Relaxed structures from a DFT study of interstitial H in amorphous In-Ga-Zn oxide (In:Ga:Zn = 3:1:2)

They can include metastable forms and reference structures, such as a clean host or a free molecule. Learned potentials proposed many of the starting structures, and made any amorphous part.

A periodic cell (Ga12HIn36O96Zn24, charge +1), relaxed in HSE06:
169
Lattice="12.8635 0 0 0 12.8635 0 0 0 12.8635" pbc="T T T"
In 9.893 7.799 0.075
Ga 12.009 9.956 0.144
Zn 3.114 5.801 0.205
O 10.134 9.804 0.235
In 3.698 12.251 0.181
O 6.466 1.442 0.288
O 12.044 7.989 0.349
Zn 4.157 8.787 0.29
O 6.108 8.833 0.336
In 12.636 4.721 0.399
O 1.122 3.056 0.487
O 10.901 3.348 0.541
O 4.321 4.088 0.731
O 1.228 6.291 0.757
O 3.028 10.313 0.84
O 3.469 1.301 0.944
Zn 8.334 1.37 1.191
In 6.327 6.828 1.237
O 4.203 7.059 1.246
In 6.901 10.652 1.2
O 7.912 3.473 1.291
In 9.577 4.789 1.435
O 8.475 12.056 1.389
O 8.495 6.84 1.497
O 0.126 0.601 1.635
O 5.281 11.923 1.574
O 0.044 10.476 1.7
Zn 11.574 2.006 1.764
Zn 1.831 1.693 1.926
In 5.462 1.053 2.094
O 11.53 5.496 2.055
In 12.653 7.334 2.244
Ga 1.786 10.155 2.185
O 9.94 1.106 2.549
Ga 4.422 4.268 2.54
O 7.717 9.452 2.669
O 6.034 5.298 2.815
O 10.646 8.187 2.816
Ga 8.827 8.001 2.949
O 1.749 8.47 2.947
Ga 9.251 12.25 2.997
O 2.995 5.16 3.202
In 3.415 7.194 3.191
O 7.213 1.428 3.332
O 4.873 2.663 3.276
In 12.643 12.157 3.303
In 7.341 3.53 3.35
O 1.789 11.533 3.45
O 12.069 2.914 3.459
O 9.441 4.031 3.493
O 10.763 11.459 3.649
O 2.066 2.151 3.726
O 0.159 6.585 4.136
O 5.135 7.781 4.076
Zn 10.956 9.55 4.117
In 11.449 4.948 4.206
O 8.039 11.848 4.327
In 10.304 2.119 4.386
O 8.014 7.321 4.412
Zn 7.445 9.973 4.523
Zn 1.691 5.313 4.611
Zn 3.699 1.921 4.687
Ga 0.581 2.314 4.746
O 12.497 0.659 4.925
In 6.369 6.188 4.914
Zn 7.458 0.63 5.144
Ga 2.602 11.553 5.097
O 3.969 12.791 5.073
O 6.709 4.124 5.217
In 1.14 8.254 5.239
O 12.557 9.684 5.187
O 9.345 9.638 5.276
O 0.416 4.174 5.387
O 2.727 6.867 5.377
O 10.417 6.193 5.574
O 2.812 9.752 5.58
O 9.364 0.88 5.736
Zn 9.576 11.629 5.755
In 4.519 8.584 5.939
O 10.725 3.436 5.956
O 6.239 9.7 5.98
In 9.007 7.831 6.225
O 4.303 2.462 6.484
O 1.248 2.005 6.596
O 5.255 6.693 6.684
O 1.741 11.905 6.711
O 7.928 6.082 6.764
Zn 11.709 6.727 6.846
O 6.576 0.878 6.946
In 6.296 3.125 6.941
In 4.509 0.226 7.046
In 9.473 4.76 7.037
Zn 11.863 9.83 6.992
In 0.033 0.182 7.102
O 0.58 7.358 7.128
O 11.185 11.666 7.142
Zn 3.301 6.347 7.236
In 12.474 3.547 7.254
O 8.411 11.458 7.445
Zn 9.853 1.701 7.506
O 10.632 8.35 7.512
O 8.421 3.07 7.736
In 2.7 2.829 7.905
O 3.416 8.383 7.931
In 6.798 10.154 7.875
In 2.445 10.315 7.91
O 4.494 11.159 7.876
O 11.746 1.71 7.991
O 11.36 5.165 8.016
In 6.633 6.473 8.305
O 7.817 8.389 8.269
O 3.206 4.824 8.393
Ga 7.505 0.174 8.524
O 0.408 9.783 8.503
Ga 9.932 11.675 8.533
O 3.576 1.048 8.73
O 6.189 4.293 8.661
O 0.908 3.555 8.909
Ga 0.297 7.959 8.852
O 9.298 0.473 9.003
O 6.601 11.614 9.316
O 9.124 6.054 9.427
In 9.706 8.329 9.438
O 0.31 12.678 9.382
Zn 7.587 3.13 9.54
O 6.8 1.326 9.849
O 1.625 7.126 9.826
O 10.376 10.462 9.816
Ga 4.789 11.194 9.838
Zn 1.625 5.083 9.926
O 5.322 6.574 9.89
O 11.684 7.526 9.949
O 2.853 10.954 9.943
In 12.784 1.954 9.962
Zn 4.584 4.741 9.953
In 3.807 7.965 9.967
Zn 2.165 0.018 10.144
Zn 4.861 1.41 10.14
In 11.109 5.409 10.123
Zn 12.394 10.905 10.053
O 11.061 3.317 10.158
O 5.319 9.458 10.248
O 2.019 1.863 10.79
O 4.931 3.078 11.081
In 8.154 5.851 11.23
O 4.775 12.515 11.234
O 8.186 3.649 11.277
O 2.955 4.941 11.346
O 12.852 5.393 11.316
O 8.51 8.086 11.26
Zn 6.917 9.284 11.348
O 0.249 9.596 11.475
Zn 6.901 0.186 11.599
Zn 2.058 10.243 11.638
In 10.057 2.465 11.655
In 0.714 7.424 11.774
O 2.852 8.369 11.778
O 12.259 1.554 11.942
O 7.475 11.122 11.993
O 9.021 0.808 12.185
In 3.092 2.943 12.189
O 11.646 11.698 12.229
O 1.728 12.202 12.18
O 10.004 5.798 12.303
In 9.513 11.634 12.34
O 6.55 5.624 12.446
In 6.383 3.514 12.6
Ga 0.091 0.033 12.67
H 0.574 2.48 12.74

A periodic cell (Ga12HIn36O96Zn24, charge +1), relaxed in r2SCAN:
169
Lattice="12.8635 0 0 0 12.8635 0 0 0 12.8635" pbc="T T T"
In 9.91 7.771 0.02
Zn 3.14 5.741 0.234
O 10.128 9.789 0.238
Ga 12.013 9.939 0.197
O 6.51 1.419 0.304
O 6.109 8.831 0.298
In 3.708 12.182 0.295
In 12.783 4.533 0.387
O 12.034 7.968 0.37
Zn 4.16 8.76 0.365
O 10.929 3.269 0.455
O 1.394 3.146 0.639
O 4.375 4.046 0.719
O 1.258 6.267 0.755
O 2.984 10.252 0.9
O 3.553 1.252 0.98
Zn 8.391 1.369 1.148
In 6.984 10.655 1.127
In 6.323 6.805 1.246
O 7.91 3.462 1.264
In 9.583 4.738 1.257
O 4.19 7.033 1.297
O 8.549 12.077 1.337
O 8.517 6.811 1.436
O 0.155 0.637 1.601
O 5.342 11.855 1.649
Zn 11.636 2.034 1.75
O 0.026 10.436 1.765
Zn 1.901 1.78 1.889
O 11.502 5.445 1.944
In 5.497 1.021 2.106
In 12.697 7.208 2.231
Ga 1.754 10.054 2.259
Ga 4.384 4.204 2.534
O 10.009 1.149 2.558
O 7.838 9.469 2.605
O 5.982 5.293 2.829
Ga 8.868 7.953 2.904
O 10.71 8.059 2.887
O 1.638 8.325 2.949
Ga 9.331 12.267 2.953
O 2.929 5.062 3.182
O 7.282 1.458 3.299
O 4.903 2.635 3.331
In 7.293 3.572 3.318
In 3.396 7.111 3.273
In 12.709 12.174 3.267
O 9.415 4.061 3.424
O 1.832 11.504 3.43
O 12.133 3.003 3.495
O 10.831 11.483 3.651
O 2.15 1.964 3.754
In 11.117 5.187 4.12
O 5.112 7.819 4.09
Zn 10.986 9.544 4.066
O 0.09 6.302 4.196
O 8.021 7.279 4.332
O 8.11 11.91 4.318
In 10.294 2.235 4.377
Zn 7.55 10.034 4.428
Ga 0.593 2.263 4.588
Zn 1.629 5.107 4.626
Zn 3.785 1.801 4.747
In 6.341 6.234 4.933
O 12.651 0.651 5.007
Zn 7.541 0.724 5.094
Ga 2.648 11.423 5.084
O 4 12.703 5.127
O 6.724 4.146 5.226
In 1.126 8.152 5.247
O 12.541 9.582 5.202
O 9.42 9.713 5.238
O 2.616 6.681 5.349
O 2.825 9.569 5.281
O 10.261 6.386 5.621
O 9.442 0.956 5.758
O 1.096 3.638 5.835
O 10.785 3.719 5.831
Zn 9.566 11.649 5.792
In 4.641 8.785 5.96
O 6.683 9.351 5.988
In 8.782 8.012 6.239
O 4.302 2.422 6.567
O 1.621 11.609 6.621
O 7.804 6.168 6.737
O 5.202 6.805 6.694
Zn 11.586 6.912 6.824
O 6.661 0.931 6.865
In 6.294 3.135 6.944
Zn 11.844 9.816 6.983
In 0.037 0.039 7.144
In 9.391 4.92 7.131
In 4.746 12.783 7.069
Zn 3.274 6.456 7.188
O 0.508 7.34 7.169
O 11.136 11.647 7.168
In 12.332 3.729 7.276
O 4.5 10.651 7.26
O 1.78 1.339 7.408
In 2.6 3.235 7.543
Zn 9.903 1.741 7.551
O 10.501 8.47 7.55
O 8.373 11.441 7.562
O 8.471 3.112 7.731
O 11.846 1.762 7.811
H 2.43 0.794 7.894
O 3.293 8.312 7.948
In 2.385 10.203 7.927
O 11.3 5.343 8.033
In 6.677 10.087 7.951
In 6.558 6.497 8.33
O 3.241 4.983 8.404
O 7.764 8.391 8.405
Ga 7.538 0.225 8.478
O 0.311 9.765 8.558
Ga 9.928 11.671 8.594
O 6.177 4.303 8.684
O 0.883 3.71 8.809
O 3.812 0.255 8.902
Ga 0.227 7.94 8.906
O 6.173 11.864 8.871
O 9.34 0.516 9.012
O 9.04 6.008 9.348
O 0.287 12.596 9.37
Zn 7.6 3.138 9.538
In 9.655 8.332 9.474
O 6.821 1.327 9.841
In 0.043 1.99 9.841
Zn 1.615 5.136 9.94
O 1.578 7.157 9.879
O 2.884 10.788 9.932
Ga 4.707 11.33 9.932
O 11.05 3.303 9.974
Zn 4.572 4.748 9.997
O 5.322 6.604 9.973
O 11.607 7.533 10.014
In 3.81 8.022 9.968
O 5.423 9.561 10.034
O 10.301 10.554 9.992
Zn 4.83 1.367 10.114
Zn 12.384 10.896 10.146
In 11.067 5.399 10.181
Zn 2.131 12.795 10.159
O 2.113 1.854 10.585
O 4.891 3.017 11.05
In 8.066 5.833 11.167
O 8.196 3.625 11.275
O 2.974 4.954 11.33
O 12.856 5.339 11.318
O 8.467 8.058 11.266
Zn 6.886 9.255 11.306
O 4.864 12.461 11.405
In 10.138 2.357 11.515
O 0.264 9.572 11.52
Zn 6.944 0.229 11.622
O 12.169 1.462 11.708
Zn 2.062 10.215 11.707
In 0.709 7.389 11.824
O 2.914 8.383 11.8
O 7.495 11.114 11.871
O 9.011 0.768 12.111
O 1.763 12.218 12.143
In 3.022 2.916 12.168
O 9.971 5.776 12.176
In 9.57 11.583 12.168
O 11.713 11.679 12.27
O 6.507 5.6 12.442
Ga 0.112 0.114 12.619
In 6.355 3.478 12.585

A periodic cell (Ga12HIn36O96Zn24, charge +1), relaxed in HSE06:
169
Lattice="12.8635 0 0 0 12.8635 0 0 0 12.8635" pbc="T T T"
In 9.898 7.777 0.028
Zn 3.129 5.743 0.234
O 10.133 9.785 0.239
Ga 12.014 9.935 0.201
O 6.522 1.445 0.3
O 6.117 8.837 0.315
In 3.708 12.183 0.29
In 12.784 4.538 0.38
O 12.019 7.963 0.375
Zn 4.162 8.762 0.374
O 10.939 3.272 0.46
O 1.402 3.17 0.633
O 4.384 4.046 0.715
O 1.24 6.28 0.736
O 3.001 10.263 0.919
O 3.55 1.245 0.966
In 6.978 10.664 1.145
Zn 8.389 1.385 1.166
In 6.319 6.799 1.23
O 7.914 3.492 1.263
In 9.594 4.742 1.256
O 4.194 7.032 1.302
O 8.506 6.827 1.44
O 8.551 12.074 1.356
O 0.158 0.63 1.595
O 5.354 11.884 1.633
Zn 11.638 2.026 1.755
O 0.04 10.432 1.757
Zn 1.905 1.796 1.879
O 11.508 5.435 1.947
In 5.495 1.046 2.078
In 12.691 7.202 2.226
Ga 1.759 10.045 2.261
Ga 4.394 4.21 2.526
O 10.003 1.154 2.564
O 7.831 9.48 2.613
O 5.986 5.299 2.823
Ga 8.858 7.963 2.907
O 10.699 8.056 2.889
O 1.642 8.316 2.948
Ga 9.347 12.27 2.961
O 2.943 5.07 3.178
O 7.272 1.486 3.291
O 4.891 2.631 3.31
In 7.295 3.592 3.309
In 3.392 7.107 3.274
In 12.724 12.175 3.261
O 9.415 4.074 3.422
O 12.125 2.973 3.504
O 1.82 11.474 3.456
O 10.852 11.481 3.629
O 2.142 1.979 3.747
In 11.119 5.193 4.117
O 5.091 7.807 4.105
Zn 10.991 9.543 4.069
O 0.087 6.291 4.177
O 8.01 7.297 4.341
O 8.13 11.921 4.323
In 10.275 2.259 4.362
Zn 7.557 10.045 4.437
Ga 0.589 2.245 4.592
Zn 1.628 5.1 4.614
Zn 3.777 1.794 4.74
In 6.341 6.247 4.934
O 12.697 0.618 5.014
Zn 7.545 0.733 5.084
Ga 2.632 11.411 5.108
O 6.728 4.164 5.216
O 12.534 9.533 5.218
O 9.419 9.709 5.24
O 3.98 12.695 5.155
In 1.125 8.131 5.26
O 2.817 9.558 5.314
O 2.607 6.67 5.351
O 10.261 6.374 5.613
O 9.444 0.978 5.735
O 1.079 3.631 5.832
O 10.795 3.722 5.817
Zn 9.568 11.646 5.799
In 4.642 8.789 5.958
O 6.662 9.374 5.988
In 8.795 8.006 6.234
O 4.287 2.479 6.536
O 1.619 11.599 6.647
O 7.82 6.174 6.744
O 5.214 6.822 6.694
O 6.636 0.939 6.857
In 6.272 3.149 6.922
Zn 11.563 6.898 6.856
Zn 11.847 9.811 6.995
In 9.386 4.902 7.089
In 4.744 12.754 7.077
In 0.047 0.038 7.159
Zn 3.287 6.462 7.192
O 0.494 7.323 7.172
O 11.139 11.647 7.171
In 12.326 3.715 7.277
O 4.497 10.637 7.27
O 1.787 1.341 7.421
Zn 9.901 1.735 7.538
In 2.584 3.239 7.522
O 10.489 8.461 7.549
O 8.366 11.441 7.557
O 8.468 3.117 7.709
O 11.848 1.759 7.811
H 2.443 0.811 7.911
In 6.687 10.084 7.946
In 2.392 10.193 7.936
O 11.269 5.306 8.027
O 3.286 8.307 7.979
In 6.566 6.499 8.321
O 3.229 4.969 8.391
O 7.763 8.392 8.399
Ga 7.526 0.228 8.462
O 0.324 9.748 8.56
Ga 9.919 11.667 8.588
O 6.181 4.302 8.657
O 0.874 3.701 8.804
O 3.819 0.281 8.885
Ga 0.239 7.928 8.904
O 6.167 11.858 8.852
O 9.324 0.509 8.985
O 9.045 6.018 9.375
O 0.285 12.598 9.374
Zn 7.598 3.139 9.522
In 9.653 8.318 9.47
O 6.83 1.317 9.841
In 0.045 1.987 9.848
Zn 1.612 5.132 9.941
O 5.32 6.599 9.944
O 1.565 7.151 9.903
O 2.897 10.803 9.92
Ga 4.717 11.323 9.933
O 11.057 3.299 10.001
Zn 4.564 4.746 9.978
O 11.604 7.516 9.99
In 3.839 8.03 9.975
O 5.443 9.567 10.043
O 10.309 10.54 9.962
Zn 4.846 1.362 10.119
Zn 12.371 10.88 10.135
In 11.057 5.391 10.17
Zn 2.134 12.798 10.157
O 2.098 1.849 10.61
O 4.892 3.021 11.05
In 8.085 5.831 11.182
O 8.191 3.63 11.264
O 2.968 4.945 11.331
O 12.829 5.341 11.322
O 8.482 8.062 11.267
Zn 6.902 9.267 11.329
O 4.861 12.453 11.403
In 10.153 2.359 11.534
O 0.26 9.561 11.529
Zn 6.96 0.238 11.63
O 12.171 1.448 11.705
Zn 2.061 10.207 11.689
In 0.671 7.383 11.816
O 2.944 8.405 11.783
O 7.511 11.126 11.9
O 9.033 0.777 12.133
O 1.764 12.202 12.146
In 3.023 2.924 12.16
O 9.967 5.783 12.197
In 9.572 11.596 12.229
O 11.705 11.674 12.283
O 6.518 5.607 12.432
Ga 0.115 0.101 12.614
In 6.36 3.492 12.573

A periodic cell (Ga12HIn36O96Zn24, charge -1), relaxed in r2SCAN:
169
Lattice="12.8635 0 0 0 12.8635 0 0 0 12.8635" pbc="T T T"
In 9.895 7.788 0.075
Ga 12 9.959 0.147
Zn 3.121 5.761 0.236
O 10.122 9.806 0.215
O 12.04 7.991 0.341
Zn 4.139 8.768 0.327
O 6.081 8.833 0.299
In 3.679 12.231 0.303
O 6.486 1.425 0.373
In 12.749 4.564 0.385
O 10.889 3.296 0.502
O 1.352 3.167 0.634
O 4.335 4.114 0.76
O 1.245 6.292 0.757
O 2.983 10.284 0.861
O 3.497 1.276 1.051
Zn 8.348 1.369 1.167
In 6.921 10.647 1.15
O 7.889 3.491 1.331
In 6.318 6.839 1.265
O 4.186 7.062 1.299
O 8.494 12.042 1.34
In 9.594 4.759 1.391
O 8.503 6.8 1.477
O 0.12 0.627 1.605
O 0.004 10.467 1.723
O 5.297 11.866 1.689
Zn 11.587 2.014 1.754
Zn 1.82 1.833 1.935
O 11.555 5.426 2.02
In 5.461 1.025 2.174
In 12.675 7.262 2.208
Ga 1.741 10.123 2.207
O 9.917 1.119 2.525
Ga 4.386 4.272 2.567
O 7.735 9.402 2.617
O 10.663 8.16 2.768
O 5.989 5.342 2.876
Ga 8.849 7.948 2.938
O 1.695 8.431 2.937
Ga 9.247 12.247 2.958
O 2.954 5.159 3.222
O 4.881 2.689 3.332
In 3.416 7.207 3.267
In 12.644 12.19 3.28
O 7.224 1.46 3.399
In 7.297 3.578 3.397
O 1.788 11.545 3.416
O 12.042 2.875 3.49
O 9.43 4.039 3.505
O 10.761 11.476 3.623
O 2.053 2.111 3.782
Zn 10.991 9.551 4.035
O 0.094 6.562 4.148
O 5.112 7.902 4.136
In 11.39 4.964 4.215
O 8.015 11.854 4.296
In 10.241 2.136 4.385
O 8.046 7.233 4.371
Zn 7.503 9.983 4.445
Zn 1.636 5.28 4.612
Zn 3.695 1.872 4.699
Ga 0.566 2.3 4.795
O 12.527 0.624 4.971
In 6.321 6.259 4.971
Ga 2.627 11.52 5.048
O 4.024 12.73 4.978
Zn 7.46 0.638 5.161
In 1.095 8.25 5.219
O 9.417 9.666 5.209
O 12.546 9.732 5.168
O 6.651 4.159 5.283
O 2.641 6.825 5.346
O 0.361 4.157 5.407
O 2.769 9.7 5.458
O 10.339 6.205 5.584
O 9.37 0.847 5.754
Zn 9.562 11.619 5.764
O 10.636 3.421 6.018
In 4.615 8.804 6.029
O 6.689 9.28 6.017
In 8.818 7.965 6.249
O 4.273 2.287 6.507
O 1.265 2.02 6.66
O 5.195 6.795 6.719
O 1.836 11.929 6.703
O 7.844 6.156 6.786
Zn 11.61 6.797 6.827
O 6.589 0.858 6.937
In 4.559 0.04 6.992
In 6.221 3.099 6.988
Zn 11.799 9.823 6.957
In 0.057 0.16 7.121
In 9.4 4.828 7.09
O 0.483 7.412 7.127
Zn 3.233 6.463 7.187
O 11.169 11.669 7.161
In 12.406 3.584 7.288
O 4.628 10.748 7.307
Zn 9.842 1.749 7.503
O 10.518 8.411 7.52
O 8.397 11.418 7.476
O 8.365 3.084 7.759
In 2.689 2.964 7.92
O 3.313 8.375 7.917
In 6.726 10.129 7.932
In 2.415 10.289 7.885
O 11.741 1.695 7.994
O 11.323 5.236 8.026
O 3.108 5.014 8.372
In 6.556 6.504 8.358
O 7.758 8.396 8.446
Ga 7.482 0.219 8.541
O 0.334 9.821 8.491
Ga 9.912 11.693 8.548
O 6.142 4.334 8.699
O 0.857 3.635 8.921
Ga 0.23 7.998 8.867
O 3.93 0.092 8.97
O 9.281 0.505 9.001
H 4.077 2.661 8.987
O 6.452 11.708 9.216
O 0.343 12.631 9.342
O 9.069 6.025 9.406
In 9.654 8.338 9.478
Zn 7.554 3.162 9.573
O 1.57 7.196 9.838
O 6.776 1.362 9.874
In 12.812 1.972 9.941
Zn 1.611 5.164 9.9
O 10.31 10.55 9.929
O 2.871 10.755 9.932
Ga 4.731 11.349 9.927
Zn 4.518 4.733 9.968
O 5.258 6.6 9.96
O 11.62 7.556 9.971
In 3.772 8.047 9.96
Zn 4.802 1.467 10.068
O 11.011 3.329 10.081
O 5.337 9.536 10.129
Zn 12.384 10.929 10.087
Zn 2.172 12.789 10.122
In 11.077 5.414 10.159
O 2.063 1.814 10.64
O 4.899 3.04 11.183
In 8.101 5.841 11.229
O 8.159 3.639 11.315
O 2.94 4.955 11.329
O 12.849 5.382 11.319
O 8.468 8.074 11.298
Zn 6.871 9.271 11.295
O 4.842 12.464 11.449
O 0.245 9.595 11.471
Zn 6.853 0.214 11.641
In 10.058 2.4 11.587
Zn 2.049 10.23 11.684
O 12.094 1.459 11.796
In 0.72 7.407 11.803
O 2.854 8.356 11.814
O 7.466 11.099 11.924
O 8.955 0.775 12.131
O 1.736 12.218 12.148
In 3 2.927 12.195
In 9.525 11.6 12.184
O 11.681 11.69 12.223
O 9.99 5.79 12.255
O 6.508 5.631 12.469
Ga 0.093 0.101 12.635
In 6.338 3.508 12.66

A periodic cell (Ga12HIn36O96Zn24, charge -1), relaxed in HSE06:
169
Lattice="12.8635 0 0 0 12.8635 0 0 0 12.8635" pbc="T T T"
In 9.882 7.805 0.128
Zn 3.11 5.756 0.241
O 10.125 9.813 0.239
Ga 11.999 9.967 0.152
O 12.036 8.001 0.341
Zn 4.128 8.768 0.336
O 6.075 8.846 0.316
In 3.673 12.237 0.302
O 6.49 1.455 0.367
In 12.747 4.571 0.357
O 10.898 3.3 0.504
O 1.361 3.2 0.63
O 1.23 6.307 0.721
O 4.344 4.118 0.76
O 2.995 10.298 0.875
O 3.492 1.277 1.039
Zn 8.34 1.401 1.191
In 6.901 10.653 1.176
O 7.887 3.522 1.328
In 6.311 6.839 1.257
O 4.19 7.063 1.309
In 9.604 4.762 1.396
O 8.476 12.042 1.374
O 8.473 6.81 1.511
O 0.129 0.631 1.6
O 0.024 10.467 1.717
O 5.298 11.899 1.682
Zn 11.591 2.012 1.753
Zn 1.823 1.857 1.93
O 11.573 5.416 2.007
In 5.457 1.056 2.144
In 12.684 7.256 2.186
Ga 1.75 10.119 2.213
O 9.921 1.115 2.527
Ga 4.398 4.278 2.563
O 7.712 9.402 2.629
O 10.64 8.15 2.754
O 5.995 5.348 2.884
O 1.714 8.426 2.932
Ga 8.83 7.951 2.97
Ga 9.26 12.249 2.973
O 2.974 5.168 3.222
O 4.869 2.687 3.323
In 3.42 7.206 3.277
In 12.657 12.194 3.266
O 7.216 1.488 3.383
In 7.307 3.595 3.389
O 1.779 11.523 3.439
O 12.041 2.865 3.497
O 9.436 4.021 3.498
O 10.783 11.469 3.588
O 2.051 2.127 3.783
Zn 10.983 9.545 4.026
O 0.124 6.55 4.105
In 11.444 4.943 4.168
O 5.1 7.895 4.159
O 8.015 11.862 4.291
In 10.236 2.136 4.369
O 8.038 7.266 4.423
Zn 7.495 9.997 4.453
Zn 1.645 5.268 4.607
Zn 3.693 1.861 4.701
Ga 0.571 2.285 4.803
O 12.557 0.604 4.966
In 6.324 6.266 4.972
O 3.996 12.725 5.018
Zn 7.463 0.647 5.144
Ga 2.611 11.504 5.072
In 1.094 8.221 5.22
O 9.409 9.67 5.206
O 12.533 9.67 5.169
O 6.684 4.175 5.284
O 0.359 4.142 5.408
O 2.64 6.813 5.351
O 10.371 6.114 5.515
O 2.772 9.685 5.474
O 9.372 0.836 5.724
Zn 9.549 11.617 5.775
O 10.639 3.331 6.039
In 4.617 8.806 6.039
O 6.679 9.303 6.04
In 8.746 8.032 6.304
O 4.286 2.301 6.509
O 1.271 2.013 6.66
O 5.221 6.804 6.72
O 1.805 11.897 6.713
O 7.881 6.17 6.817
Zn 11.552 6.78 6.817
O 6.585 0.86 6.929
In 4.571 0.042 7.005
In 6.224 3.107 6.976
In 9.395 4.789 6.961
Zn 11.791 9.803 6.955
In 0.054 0.152 7.126
O 0.447 7.374 7.103
Zn 3.258 6.468 7.189
O 11.169 11.658 7.154
In 12.4 3.575 7.288
O 4.625 10.752 7.316
Zn 9.855 1.748 7.477
O 10.488 8.385 7.503
O 8.386 11.4 7.481
O 8.358 3.091 7.73
In 2.682 2.972 7.899
O 3.324 8.378 7.93
In 2.422 10.284 7.891
O 11.763 1.687 8.007
O 11.267 5.198 7.996
In 6.709 10.133 7.961
O 3.101 5.004 8.351
In 6.566 6.49 8.361
O 7.756 8.405 8.446
Ga 7.482 0.227 8.533
O 0.354 9.785 8.466
Ga 9.906 11.677 8.537
O 6.143 4.33 8.681
Ga 0.245 7.967 8.836
O 0.851 3.63 8.912
O 3.934 0.099 8.969
O 9.281 0.495 8.965
H 4.027 2.667 8.999
O 6.446 11.726 9.212
O 0.344 12.615 9.339
O 9.085 6.072 9.477
In 9.662 8.323 9.488
Zn 7.569 3.178 9.559
O 1.571 7.192 9.84
O 6.79 1.37 9.872
In 12.814 1.969 9.941
Zn 1.612 5.161 9.897
O 5.246 6.601 9.929
O 11.634 7.537 9.931
O 10.347 10.502 9.863
O 2.88 10.756 9.924
Ga 4.73 11.359 9.929
Zn 4.506 4.731 9.951
In 3.794 8.065 9.963
Zn 12.383 10.89 10.041
Zn 4.819 1.47 10.069
O 11.018 3.33 10.104
In 11.07 5.407 10.118
O 5.359 9.55 10.123
Zn 2.167 12.793 10.124
O 2.04 1.81 10.668
O 4.897 3.046 11.186
O 8.165 3.656 11.308
O 2.933 4.946 11.328
O 12.818 5.393 11.306
In 8.134 5.857 11.277
O 8.488 8.097 11.325
Zn 6.886 9.293 11.324
O 0.234 9.601 11.473
O 4.835 12.459 11.456
Zn 6.854 0.223 11.649
In 10.07 2.41 11.602
Zn 2.043 10.229 11.674
O 12.096 1.451 11.786
In 0.688 7.414 11.778
O 2.863 8.373 11.797
O 7.479 11.12 11.961
O 8.974 0.799 12.168
In 2.998 2.935 12.184
O 1.732 12.209 12.153
O 9.984 5.811 12.324
In 9.517 11.633 12.303
O 11.654 11.701 12.27
O 6.516 5.644 12.466
Ga 0.091 0.096 12.629
In 6.343 3.526 12.644
